Relaxed crystal structures

SrPdO3 (Pnma), relaxed in r2SCAN:
{"group": "Pnma", "cell": {"a": 5.6, "b": 7.9, "c": 5.593}, "sites": [["Sr", "4c", 0.0438, 0.25, 0.4918], ["Pd", "4a", 0, 0, 0], ["O", "4c", 0.4877, 0.25, 0.5787], ["O", "8d", 0.2067, 0.5394, 0.7058]]}

Cs3AuO (Pnma), relaxed in r2SCAN:
{"group": "Pnma", "cell": {"a": 8.052, "b": 11.784, "c": 7.906}, "sites": [["Au", "4c", 0.0498, 0.25, 0.4856], ["O", "4a", 0, 0, 0], ["Cs", "4c", 0.5088, 0.25, 0.5449], ["Cs", "8d", 0.1928, 0.5245, 0.6963]]}

Rb3AuO (Pnma), relaxed in r2SCAN:
{"group": "Pnma", "cell": {"a": 7.745, "b": 11.045, "c": 7.78}, "sites": [["Au", "4c", 0.018, 0.25, 0.497], ["O", "4a", 0, 0, 0], ["Rb", "4c", 0.4994, 0.25, 0.5359], ["Rb", "8d", 0.2221, 0.5188, 0.7224]]}

CdPtO3 (Pnma), relaxed in r2SCAN:
{"group": "Pnma", "cell": {"a": 5.525, "b": 7.696, "c": 5.397}, "sites": [["Cd", "4c", 0.0516, 0.25, 0.4836], ["Pt", "4a", 0, 0, 0], ["O", "4c", 0.4434, 0.25, 0.6188], ["O", "8d", 0.2047, 0.5672, 0.7017]]}
